Relaxed structures: Si0.03125Ge0.96875/Si0.625Ge0.375 on Si(001)

Each layer is strained to the substrate's lattice, and an alloy is one quasirandom cell.

A superlattice of the two layers (Ge62Si34), relaxed in r2SCAN:
96
Lattice="7.682 0 0 0 7.682 0 0 0 34.0747" pbc="T T T"
Si 0.012 0.008 0.705
Ge 3.83 0.005 0.695
Ge 0.004 3.833 0.695
Ge 3.838 3.836 0.684
Ge 1.896 0.007 2.143
Ge 5.786 0.002 2.122
Ge 5.759 3.839 2.145
Ge 1.923 3.834 2.154
Ge 1.919 1.919 3.61
Ge 5.763 1.916 3.595
Ge 1.919 5.764 3.596
Ge 5.764 5.767 3.591
Ge 3.842 5.765 5.05
Ge 3.845 1.917 5.056
Ge 7.679 1.921 5.058
Ge -0.001 5.761 5.053
Ge 3.843 3.842 6.512
Ge 7.681 3.842 6.511
Ge -0.001 7.681 6.511
Ge 3.842 7.681 6.512
Ge 1.921 0 7.966
Ge 1.917 3.841 7.971
Ge 5.765 3.842 7.972
Ge 5.761 7.681 7.967
Ge 1.918 1.917 9.426
Ge 5.765 1.918 9.425
Ge 1.917 5.764 9.426
Ge 5.765 5.764 9.425
Ge -0.001 1.895 10.892
Ge 3.842 1.921 10.877
Ge 3.843 5.76 10.876
Ge 7.681 5.787 10.891
Ge 0 3.842 12.323
Ge 3.842 3.842 12.336
Ge 3.845 7.681 12.332
Si 7.678 7.681 12.316
Ge 1.885 7.678 13.744
Ge 5.798 -0.001 13.761
Ge 1.914 3.844 13.784
Ge 5.769 3.841 13.786
Ge 1.907 1.906 15.213
Ge 5.777 1.915 15.233
Ge 1.906 5.775 15.225
Ge 5.778 5.767 15.235
Ge 0.01 1.916 16.705
Ge 3.833 1.907 16.653
Ge 0.005 5.766 16.717
Ge 3.838 5.775 16.663
Si 0.003 0.005 18.122
Ge 3.84 0.005 18.137
Si 0.031 3.836 18.101
Ge 3.808 3.836 18.099
Si 1.888 0.004 19.508
Si 5.795 0.023 19.499
Si 1.89 3.836 19.514
Ge 5.792 3.815 19.491
Si 1.902 1.914 20.877
Si 5.779 1.896 20.896
Si 1.903 5.767 20.862
Ge 5.776 5.785 20.903
Si 3.839 1.909 22.21
Si 3.802 5.769 22.229
Si 0.002 1.912 22.275
Si 0.039 5.767 22.284
Ge 3.833 0.002 23.639
Si 0.027 3.842 23.621
Ge 3.809 3.836 23.607
Si 0.007 7.678 23.648
Si 1.895 0.022 25.026
Si 1.894 3.818 25.023
Ge 5.785 3.874 25.019
Si 5.785 7.653 25.022
Si 1.903 1.917 26.384
Ge 5.778 1.896 26.413
Ge 1.93 5.764 26.407
Si 5.752 5.787 26.436
Ge 3.802 1.916 27.795
Si 3.857 5.77 27.802
Ge 0.04 1.915 27.856
Ge 7.664 5.77 27.861
Si 0.029 3.84 29.246
Ge 3.811 3.867 29.222
Ge 3.832 7.66 29.242
Si 0.011 0.004 29.273
Si 5.781 0.027 30.617
Ge 5.787 3.814 30.628
Si 1.896 3.852 30.647
Si 1.902 7.673 30.648
Si 1.914 1.918 31.996
Si 5.767 1.89 32.026
Si 1.908 5.765 32.017
Ge 5.773 5.794 32.028
Si 0.007 1.891 33.38
Si 3.834 1.915 33.353
Si 0.027 5.791 33.416
Si 3.814 5.767 33.377
